Relaxed surfaces of Ba5Ru8O28 (C2/m)

Miller indices refer to the conventional cell with roughly a = 5.2 Å, b = 9.1 Å, c = 26.3 Å, beta = 95.7°. A slab's termination, or an adsorbate's site, needn't be the most stable one. Unless it was free, the lattice is the bulk crystal's, which may come from another functional.

A (11-4) slab (15 Ba, 84 O and 24 Ru atoms, net moment 1.7 μB), relaxed in r2SCAN with the first 51 atoms held:
123
Lattice="5.2376 0 0 1.3651 30.9253 0 0 0 28.844" pbc="T T F"
O 0.934 12.039 12.095
O 0.922 5.395 12.165
O 5.575 21.04 12.235
O 5.573 14.397 12.298
O 1.354 26.345 12.431
Ru 4.549 6.42 12.517
O 1.359 18.321 12.608
Ba 1.937 9.625 12.68
O 2.514 0.928 12.751
Ru 4.562 12.829 12.842
O 3.885 23.829 12.928
O 3.538 4.852 13.061
O 4.901 29.134 13.124
O 2.951 13.854 13.194
O 2.939 7.21 13.264
O 2.722 23.495 13.496
Ru 3.284 30.16 13.49
Ba 4.54 2.437 13.645
O 3.946 11.144 13.584
O 2.566 20.149 13.715
Ru 1.927 5.643 13.807
O 3.539 17.414 14.113
O 2.298 28.611 14.098
O 0.305 0.022 14.23
O 0.317 6.668 14.159
O 1.311 3.958 14.549
Ru 1.937 18.458 14.454
Ba 4.567 21.667 14.629
Ba 3.268 26.172 14.605
O 5.159 12.956 14.684
Ru 5.898 29.382 14.78
O 0.927 16.892 15.003
O 0.916 10.246 15.075
O 5.537 19.228 15.135
O 4.297 30.425 15.121
Ru 4.543 11.271 15.427
O 5.269 27.69 15.519
O 2.523 5.77 15.65
Ba 1.93 14.477 15.589
Ru 4.551 17.679 15.744
O 5.113 24.344 15.737
O 3.519 3.06 16.039
O 3.531 9.704 15.97
O 2.934 18.705 16.11
O 2.932 12.062 16.173
O 3.95 24.01 16.306
Ru 1.908 4.085 16.392
O 3.956 15.986 16.483
Ba 4.533 7.289 16.554
O 6.476 29.518 16.625
Ru 1.921 10.494 16.717
O 2.15 10.097 7.603
O 3.792 7.843 8.321
O 4.643 3.013 8.601
Ru 2.182 8.844 8.776
O 1.174 7.274 9.09
Ba 4.689 11.73 9.161
O 0.956 0.637 9.302
O 4.789 22.106 9.556
O 6.301 26.107 9.613
Ru 4.625 1.707 9.721
O 0.557 9.578 9.714
O 1.461 13.186 9.774
Ba 2.002 4.761 9.895
Ru 4.764 7.985 9.92
O 3.606 0.143 10.02
O 3.21 9.204 10.273
O 0.914 19.68 10.289
O 5.217 25.922 10.352
O 2.93 2.456 10.564
O 4.006 6.291 10.635
Ru 4.619 20.805 10.662
Ba 5.958 28.534 10.848
Ru 1.975 0.841 10.873
O 3.571 19.258 10.912
Ba 1.656 23.897 11.043
O 2.414 15.406 11.084
O 3.605 12.664 11.162
O 0.386 1.993 11.251
O 2.862 21.581 11.336
Ru 1.947 13.724 11.419
O 2.712 30.034 11.629
O 2.439 26.513 11.665
O 5.244 8.052 11.815
Ba 4.597 16.773 11.808
Ru 1.98 19.981 11.809
O 1.803 21.661 16.732
O 0.987 2.46 16.783
O 2.284 26.656 17.035
O 5.557 11.541 17.088
O 5.81 21.522 17.246
O 0.292 4.782 17.274
Ru 5.908 27.815 17.414
Ba 1.841 0.099 17.462
Ru 4.491 3.236 17.594
O 1.282 8.878 17.606
O 5.107 17.834 17.608
O 5.025 26.233 17.925
O 2.947 4.309 17.978
O 0.784 14.929 18.024
Ba 1.328 24.007 18.066
O 4.316 28.577 18.275
Ru 4.444 16.118 18.369
Ba 1.885 19.34 18.356
O 2.673 10.684 18.527
O 4.436 1.859 18.627
Ru 3.276 27.034 18.576
O 3.454 14.524 18.668
O 1.748 28.191 18.902
O 3.452 7.81 19.033
O 2.747 21.875 18.99
O 2.811 16.84 19.203
Ru 2.015 9.107 19.421
Ba 4.58 12.337 19.356
Ru 1.792 15.28 19.532
O 1.546 21.767 19.535
O 3.112 25.816 19.764
O 5.446 16.334 19.946
Ru 4.66 8.523 20.247
O 0.504 10.085 20.16
O 0.99 7.66 20.451
O 1.768 14.011 20.69
O 3.133 9.396 20.962

A (11-4) slab (15 Ba, 84 O and 24 Ru atoms, net moment 2.2 μB), relaxed in r2SCAN with the first 51 atoms held:
123
Lattice="5.2376 0 0 1.3651 30.9253 0 0 0 28.8327" pbc="T T F"
O 0.94 0.544 12.148
O 0.941 7.187 12.085
O 5.592 16.189 12.219
O 5.58 9.545 12.288
Ru 4.56 1.57 12.514
O 5.363 25.83 12.521
O 1.35 13.479 12.608
Ba 1.943 4.772 12.669
O 5.207 22.484 12.739
Ru 4.568 7.978 12.831
O 3.574 0.021 13.123
O 0.942 19.75 13.137
O 2.958 9.003 13.183
O 2.946 2.357 13.255
Ru 4.578 20.793 13.478
O 3.952 6.293 13.574
Ba 5.909 28.507 13.629
O 2.563 15.291 13.709
Ba 1.97 24.003 13.653
Ru 1.936 0.792 13.804
O 3.568 19.227 14.028
O 0.335 1.835 14.145
O 3.557 12.581 14.099
O 2.94 21.563 14.16
Ru 1.946 13.607 14.451
O 2.672 30.025 14.543
Ba 4.571 16.812 14.613
O 5.164 8.105 14.674
Ru 1.954 20.015 14.768
O 2.517 26.679 14.762
O 0.934 12.039 14.994
O 0.922 5.395 15.064
O 5.575 21.04 15.134
O 5.573 14.397 15.198
O 1.354 26.345 15.33
Ru 4.549 6.42 15.416
O 1.359 18.321 15.508
O 2.514 0.928 15.65
Ba 1.937 9.625 15.579
Ru 4.562 12.829 15.741
O 3.885 23.829 15.827
O 3.538 4.852 15.96
O 4.901 29.134 16.023
O 2.951 13.854 16.093
O 2.939 7.21 16.163
O 2.722 23.495 16.395
Ru 3.284 30.16 16.389
Ba 4.54 2.437 16.544
O 3.946 11.144 16.483
O 2.566 20.149 16.614
Ru 1.927 5.643 16.706
O 2.189 5.241 7.604
O 3.828 2.99 8.312
O 2.094 24.334 8.508
O 3.599 28.369 8.732
Ru 2.214 3.983 8.774
O 1.205 2.414 9.092
Ba 4.684 6.844 9.154
O 2.424 28.299 9.337
O 3.443 21.947 9.372
O 4.721 17.366 9.591
O 0.592 4.722 9.714
Ru 1.916 23.113 9.696
O 1.473 8.319 9.776
Ru 4.797 3.126 9.916
Ba 3.408 30.801 9.944
O 6.111 21.571 9.975
Ba 3.825 26.131 10.211
O 3.243 4.351 10.268
O 0.954 14.929 10.252
O 5.396 23.923 10.33
O 4.039 1.439 10.631
Ru 4.636 16.013 10.655
Ba 1.982 19.141 10.797
O 3.597 14.456 10.923
Ru 4.528 22.332 10.853
O 4.713 28.603 10.96
O 3.615 7.82 11.148
O 2.41 10.558 11.087
O 2.914 23.489 11.232
Ru 1.952 8.876 11.408
O 2.902 16.789 11.448
O 3.511 28.505 11.549
O 3.972 20.611 11.649
O 5.252 3.206 11.813
Ba 4.602 11.951 11.806
Ru 1.993 15.159 11.814
O 1.329 26.183 12.041
O 2.388 28.577 16.85
O 3.527 17.266 17.012
O 0.324 6.689 17.076
O 1.663 30.87 17.245
Ru 1.937 18.415 17.383
Ba 4.539 21.638 17.418
Ba 2.993 26.183 17.469
O 1.293 4.028 17.595
O 5.134 12.975 17.608
Ru 5.864 29.319 17.599
O 0.993 16.802 17.721
O 0.792 10.072 18.009
O 4.996 24.377 18.021
O 4.335 30.408 17.965
O 5.547 19.123 18.233
Ru 4.454 11.26 18.364
Ba 1.898 14.468 18.39
O 2.681 5.833 18.513
Ru 4.525 17.56 18.542
O 5.842 27.927 18.617
O 3.464 9.663 18.651
O 3.942 23.987 18.73
O 2.963 18.647 18.944
O 3.454 2.949 19.026
O 2.818 11.977 19.199
Ru 2.028 4.256 19.409
Ba 4.587 7.485 19.355
Ru 1.801 10.412 19.52
O 4.503 16.265 19.672
O 5.454 11.462 19.943
O 0.508 5.226 20.137
Ru 4.663 3.665 20.239
O 0.995 2.814 20.446
O 1.779 9.129 20.665
O 3.141 4.559 20.951

A (10-1) slab (20 Ba, 112 O and 32 Ru atoms, net moment 4 μB), relaxed in r2SCAN with the first 62 atoms held:
164
Lattice="9.0851 0 0 0.0457 26.6273 0 0 0 27.0596" pbc="T T F"
O 0.022 11.35 11.46
O 2.819 17.017 11.631
O 6.312 17.017 11.631
Ba 4.564 7.417 11.667
O 0.022 3.534 11.937
Ru 1.534 10.232 11.949
Ru 7.596 10.232 11.949
O 9.108 16.979 12.026
Ba 4.565 13.046 12.233
O 2.831 22.649 12.196
O 6.301 22.649 12.197
O 2.829 3.444 12.268
O 6.298 3.444 12.269
O 0.022 9.113 12.439
Ru 1.534 15.861 12.516
Ru 7.596 15.861 12.516
O 9.108 22.559 12.528
O 2.818 9.075 12.834
O 6.311 9.075 12.834
Ba 4.566 18.675 12.798
O 9.108 14.742 13.005
O 1.785 5.507 13.089
O 7.343 5.507 13.089
Ru 1.536 21.486 13.075
Ru 7.596 21.485 13.075
O 2.818 14.704 13.401
O 6.313 14.703 13.401
Ba 4.567 24.31 13.369
O 4.564 5.454 13.49
O 0.713 25.274 13.506
O 8.462 25.282 13.499
O 5.21 0.543 13.56
O 3.874 0.551 13.554
O 9.108 20.371 13.569
Ba 0.02 1.515 13.691
O 1.769 11.121 13.658
O 7.359 11.121 13.658
Ru 3.051 4.339 13.985
Ru 6.076 4.34 13.985
O 2.802 20.318 13.971
O 6.329 20.318 13.971
O 4.564 11.083 14.055
O 1.769 16.749 14.225
O 7.361 16.75 14.225
Ba 0.021 7.149 14.261
O 4.564 3.266 14.532
Ru 3.053 9.964 14.544
Ru 6.076 9.964 14.544
O 4.565 16.711 14.621
Ba 0.022 12.779 14.827
O 1.758 22.381 14.791
O 7.374 22.381 14.791
O 1.755 3.176 14.863
O 7.371 3.176 14.863
O 4.564 8.846 15.033
Ru 3.053 15.593 15.11
Ru 6.076 15.593 15.11
O 4.565 22.291 15.122
O 1.768 8.808 15.429
O 7.36 8.808 15.429
Ba 9.108 18.408 15.393
O 4.565 14.475 15.599
O 7.08 5.511 7.501
O 1.976 5.664 7.657
O 1.982 11.211 8.132
O 7.082 11.292 8.173
O 4.523 3.934 8.605
O 0.608 26.157 8.572
O 8.352 26.16 8.6
Ru 3.06 5.127 8.849
Ru 6.042 5.126 8.758
O 4.59 6.34 8.776
O 7.258 16.693 8.774
O 1.9 16.773 8.784
O 4.566 9.614 9.204
Ba 9.018 1.972 9.409
Ru 3.052 10.797 9.364
Ru 6.034 10.792 9.412
O 4.51 12.003 9.379
O 1.848 22.318 9.366
O 7.248 22.359 9.366
Ba 0.107 7.832 9.5
O 1.923 3.656 9.708
O 6.951 3.651 9.691
O 4.564 15.144 9.73
O 4.58 17.569 9.785
Ru 3.095 16.338 9.926
Ru 6.042 16.341 9.915
Ba 9.101 13.444 9.962
O 2.063 9.319 10.247
O 7.289 9.375 10.216
O 4.562 20.749 10.308
O 4.554 23.17 10.321
O 6.477 5.949 10.388
O 2.735 5.88 10.513
Ba 0.037 19.036 10.463
Ru 6.029 21.942 10.498
Ru 3.089 21.951 10.487
Ba 9.059 24.442 10.539
O 0.034 5.647 10.774
O 1.834 14.939 10.838
Ba 4.576 2.052 10.942
O 7.271 14.922 10.866
O 2.644 11.572 11.01
O 6.408 11.544 11.07
O 3.94 26.133 11.35
O 0.667 0.293 11.354
O 8.348 0.297 11.387
Ru 1.525 4.572 11.398
Ru 7.551 4.62 11.355
O 1.868 20.528 11.438
O 7.281 20.536 11.418
O 5.255 26.125 11.358
O 2.718 5.297 15.622
O 6.391 5.289 15.641
Ru 6.121 21.205 15.704
Ru 3.062 21.253 15.662
O 3.92 25.532 15.705
O 5.324 25.528 15.673
O 0.693 26.32 15.71
O 8.462 26.327 15.702
O 1.942 14.253 16.05
O 7.264 14.281 15.989
Ba 9.096 23.773 16.118
O 2.752 10.886 16.222
O 6.401 10.903 16.193
O 4.552 20.178 16.285
Ba 4.613 1.383 16.521
O 1.852 19.945 16.547
Ru 1.498 3.874 16.572
Ru 7.643 3.883 16.562
Ba 4.55 6.789 16.596
O 0.033 2.655 16.738
O 7.195 19.876 16.671
O 0.025 5.076 16.752
O 6.383 16.45 16.844
O 2.524 16.506 16.813
Ru 1.492 9.487 17.134
Ru 7.63 9.484 17.145
Ba 4.571 12.381 17.097
O 9.092 8.256 17.275
O 0.023 10.681 17.329
O 2.664 22.169 17.352
O 6.721 22.174 17.369
Ru 7.638 15.033 17.647
Ba 4.479 17.993 17.56
O 2.739 3.507 17.693
O 6.424 3.466 17.694
O 0.077 13.822 17.68
Ru 1.535 15.028 17.695
Ba 4.654 23.853 17.651
O 9.106 16.211 17.856
Ru 1.527 20.697 18.211
O 2.687 9.052 18.275
O 6.414 9.132 18.285
O 9.082 19.485 18.284
Ru 7.63 20.699 18.301
O 0.064 21.891 18.455
O 4.024 26.295 18.487
O 5.366 26.293 18.46
O 6.59 14.533 18.886
O 2.604 14.614 18.928
O 2.61 20.161 19.402
O 6.592 20.314 19.559

A (100) slab (20 Ba, 112 O and 32 Ru atoms, net moment 4 μB), relaxed in r2SCAN with the first 68 atoms held:
164
Lattice="9.0851 0 0 0.0447 26.6034 0 0 0 27.4069" pbc="T T F"
O 2.817 11.448 11.582
O 6.312 11.448 11.582
Ru 1.536 21.743 11.585
Ru 7.595 21.743 11.585
O 1.756 3.647 11.717
O 7.372 3.647 11.716
Ba 4.565 18.933 11.862
O 0.022 11.487 11.979
O 2.801 5.83 12.119
O 6.328 5.831 12.119
Ru 1.534 16.117 12.134
Ru 7.596 16.117 12.134
O 9.108 20.747 12.287
Ba 4.565 13.302 12.405
O 0.022 5.856 12.523
Ru 1.534 10.486 12.676
Ru 7.596 10.486 12.676
O 2.802 20.773 12.692
O 6.329 20.773 12.691
O 9.108 15.116 12.832
Ba 4.564 7.67 12.948
O 1.757 22.956 13.094
O 7.373 22.957 13.093
Ru 1.534 4.861 13.225
Ru 7.594 4.86 13.225
O 2.818 15.155 13.228
O 6.313 15.155 13.228
O 0.022 9.485 13.374
O 4.565 22.933 13.436
O 0.668 1.054 13.549
O 8.417 1.06 13.541
Ba 4.563 2.033 13.488
O 1.769 17.322 13.637
O 7.361 17.323 13.637
O 2.818 9.525 13.77
O 6.311 9.524 13.77
Ba 9.109 24.814 13.919
O 3.919 25.794 13.858
O 5.255 25.787 13.866
O 0.022 3.914 13.971
O 4.565 17.362 14.033
O 1.769 11.692 14.179
O 7.359 11.692 14.179
Ru 3.052 21.986 14.182
Ru 6.078 21.987 14.182
O 2.829 3.891 14.313
O 6.298 3.89 14.313
Ba 9.108 19.177 14.459
O 4.564 11.731 14.575
O 1.785 6.074 14.715
O 7.343 6.074 14.715
Ru 3.053 16.361 14.731
Ru 6.076 16.361 14.731
O 4.565 20.991 14.884
Ba 0.022 13.545 15.002
O 4.564 6.1 15.12
Ru 3.053 10.73 15.273
Ru 6.076 10.73 15.273
O 1.786 21.017 15.288
O 7.344 21.016 15.288
O 4.565 15.36 15.428
Ba 0.021 7.914 15.545
O 2.83 23.2 15.69
O 6.3 23.2 15.691
Ru 3.051 5.104 15.822
Ru 6.076 5.104 15.822
O 1.769 15.399 15.825
O 7.36 15.399 15.825
O 1.906 22.277 7.777
O 7.234 22.28 7.783
O 2.005 16.325 8.181
O 7.07 16.407 8.223
O 4.568 23.208 8.706
O 7.246 10.523 8.839
O 1.897 10.672 8.845
Ba 9.12 24.267 8.834
O 0.674 0.223 8.891
O 8.427 0.232 8.892
O 4.568 20.782 8.926
Ru 3.095 21.976 8.981
Ru 6.04 21.978 8.982
O 4.51 17.355 9.279
O 1.909 5.032 9.357
O 7.218 5.047 9.358
Ru 3.048 16.165 9.49
Ru 6.034 16.166 9.545
O 4.563 14.977 9.581
Ba 9.112 18.937 9.635
O 4.583 11.619 9.663
Ru 3.09 10.443 10.047
Ru 6.039 10.436 10.035
O 4.557 9.232 10.102
Ba 0.105 13.219 10.137
O 1.899 20.621 10.059
O 7.234 20.616 10.062
O 4.563 6.008 10.229
O 2.728 22.923 10.54
O 6.4 22.922 10.545
O 4.565 3.622 10.622
Ru 3.084 4.827 10.576
Ru 6.045 4.828 10.578
Ba 0.012 7.536 10.562
O 2.049 14.889 10.63
O 7.279 14.923 10.609
O 9.108 22.669 10.821
O 2.623 17.262 10.941
Ba 0.025 1.872 11.022
O 6.41 17.239 11.018
O 1.814 9.249 11.209
O 7.287 9.236 11.246
O 0.708 25.502 11.224
O 8.465 25.509 11.222
O 3.859 0.618 11.326
O 5.199 0.609 11.316
O 9.082 17.085 11.381
Ba 4.561 24.648 11.378
Ba 0.026 2.199 16.029
O 4.59 9.762 16.026
O 0.728 26.229 16.081
O 8.473 26.239 16.091
O 3.878 1.345 16.183
O 5.207 1.338 16.185
O 2.773 17.598 16.198
O 6.385 17.611 16.161
O 7.262 9.608 16.389
Ba 4.562 24.975 16.385
O 1.964 9.585 16.466
O 4.564 4.178 16.586
O 6.393 11.924 16.798
O 2.537 11.958 16.777
Ba 4.575 19.311 16.845
Ru 1.503 22.02 16.831
Ru 7.627 22.02 16.829
O 9.107 23.225 16.785
O 1.858 3.924 16.867
O 7.272 3.925 16.862
O 9.109 20.839 17.178
O 2.688 6.226 17.348
O 6.438 6.231 17.345
Ba 4.481 13.628 17.27
O 0.03 17.615 17.305
Ru 1.497 16.404 17.36
Ru 7.633 16.411 17.372
O 9.089 15.228 17.744
Ba 4.56 7.91 17.771
O 0.024 11.87 17.826
Ru 1.538 10.682 17.917
Ru 7.638 10.681 17.862
O 2.678 21.815 18.05
O 6.454 21.8 18.048
O 0.076 9.492 18.128
Ru 1.492 4.871 18.426
Ru 7.632 4.869 18.425
O 3.868 0.021 18.516
O 5.2 0.012 18.515
O 0.018 6.065 18.481
Ba 4.552 2.58 18.573
O 2.69 16.175 18.562
O 6.426 16.324 18.568
O 0.019 3.639 18.701
O 6.602 10.44 19.184
O 2.581 10.522 19.226
O 2.681 4.57 19.63
O 6.438 4.567 19.624
